Relaxed structures: Fm-3m Cs2PbCl6(111) on R-3m Bi2Te3(0001)

1 cell of Cs2PbCl6(111) on 3 of Bi2Te3(0001), with [1-10] along [10-10]; the film is strained by +3.7% and +3.7% in the plane and −1.8% along its normal. The learned potential PET-MAD placed the film on the substrate, for up to three pairs of terminations. DFT then relaxed up to 6 Å on each side of the interface, with the rest of the substrate held and the rest of the film rigid, and the same atoms of each slab alone.

The interface (18 Bi, 24 Cl, 8 Cs, 4 Pb and 27 Te atoms), relaxed in r2SCAN+rVV10:
81
Lattice="0 7.6092 0 -6.5898 -3.8046 0 0 0 67.2" pbc="T T F"
Te -6.583 -3.8 7.359
Te -4.386 0.005 7.359
Te -2.189 3.81 7.359
Bi -4.386 -2.531 9.066
Bi -6.583 1.273 9.066
Bi -2.19 1.273 9.066
Te -6.586 -1.264 11.13
Te -2.193 -1.264 11.13
Te -4.39 2.54 11.13
Bi -4.393 0 13.166
Bi 0 0 13.166
Bi -2.197 3.805 13.166
Te -4.393 -2.536 14.885
Te -2.197 1.268 14.885
Te 0 5.073 14.885
Te -2.197 -1.268 17.898
Te -4.393 2.536 17.898
Te 0 2.536 17.898
Bi -4.393 0 19.617
Bi 0 0 19.617
Bi -2.197 3.805 19.617
Te -4.393 -2.536 21.655
Te -2.197 1.268 21.655
Te 0 5.073 21.655
Bi -2.197 -1.268 23.693
Bi -4.393 2.536 23.693
Bi 0 2.536 23.693
Te -4.393 0 25.412
Te 0 0 25.412
Te -2.197 3.805 25.412
Te -4.393 -2.536 28.425
Te -2.197 1.268 28.425
Te 0 5.073 28.425
Bi -2.197 -1.268 30.144
Bi -4.393 2.536 30.144
Bi 0 2.536 30.144
Te -6.586 -3.798 32.178
Te -4.404 0 32.177
Te -2.192 3.798 32.176
Bi -2.239 1.246 34.229
Bi -4.358 5.047 34.231
Bi 0 5.115 34.233
Te -4.392 2.535 35.949
Te -0.004 2.532 35.856
Te -2.199 -1.267 35.978
Cl -3.263 0.786 39.198
Cl -6.477 2.603 39.194
Cl -3.302 4.468 39.172
Cs -6.532 -1.167 39.609
Pb -4.343 2.627 40.608
Cs -2.139 -1.179 42.131
Cl -5.355 0.838 42.147
Cl -2.277 2.655 42.136
Cl -5.386 4.411 42.137
Cl -4.227 -1.185 45.103
Cl -1.104 0.665 45.107
Cs -4.329 2.646 45.127
Cl -1.061 4.649 45.105
Pb -2.133 -1.16 46.559
Cs -6.528 -1.161 47.989
Cl -3.201 0.642 48.013
Cl -3.155 4.621 48.012
Cl -0.037 6.475 48.012
Cl -5.454 -2.96 50.986
Cs -2.132 -1.158 51.007
Cl -5.497 0.665 50.987
Cl -2.03 2.619 50.983
Pb -6.526 -1.16 52.439
Cl -4.43 -1.135 53.892
Cl -0.959 0.816 53.892
Cs -4.331 2.644 53.87
Cl -1.005 4.447 53.893
Cs -6.521 -1.152 56.893
Cl -3.281 0.864 56.906
Cl -6.401 2.637 56.905
Cl -3.303 4.451 56.905
Pb -4.328 2.651 58.398
Cs -2.131 -1.155 59.624
Cl -5.373 0.821 59.812
Cl -2.222 2.664 59.813
Cl -5.39 4.47 59.813

The strained slab of Fm-3m Cs2PbCl6(111) alone (24 Cl, 8 Cs and 4 Pb atoms), relaxed in r2SCAN+rVV10:
36
Lattice="0 7.6092 0 -6.5898 -3.8046 0 0 0 34.56" pbc="T T F"
Cl -3.249 0.836 6.989
Cl -6.434 2.649 6.988
Cl -3.272 4.501 6.989
Cs -6.516 -1.146 7.178
Pb -4.319 2.662 8.392
Cs -2.124 -1.145 9.886
Cl -5.345 0.858 9.894
Cl -2.245 2.674 9.896
Cl -5.367 4.451 9.896
Cl -4.216 -1.173 12.886
Cl -1.093 0.677 12.889
Cs -4.318 2.659 12.909
Cl -1.05 4.661 12.888
Pb -2.122 -1.148 14.342
Cs -6.517 -1.149 15.772
Cl -3.19 0.655 15.795
Cl -3.144 4.633 15.794
Cl -0.026 6.487 15.795
Cl -5.443 -2.948 18.768
Cs -2.122 -1.146 18.79
Cl -5.487 0.677 18.77
Cl -2.019 2.631 18.766
Pb -6.515 -1.148 20.222
Cl -4.419 -1.122 21.675
Cl -0.948 0.828 21.675
Cs -4.32 2.656 21.652
Cl -0.994 4.459 21.676
Cs -6.51 -1.14 24.675
Cl -3.271 0.876 24.688
Cl -6.39 2.65 24.688
Cl -3.292 4.463 24.688
Pb -4.317 2.663 26.181
Cs -2.121 -1.143 27.407
Cl -5.362 0.834 27.595
Cl -2.211 2.676 27.596
Cl -5.379 4.482 27.595
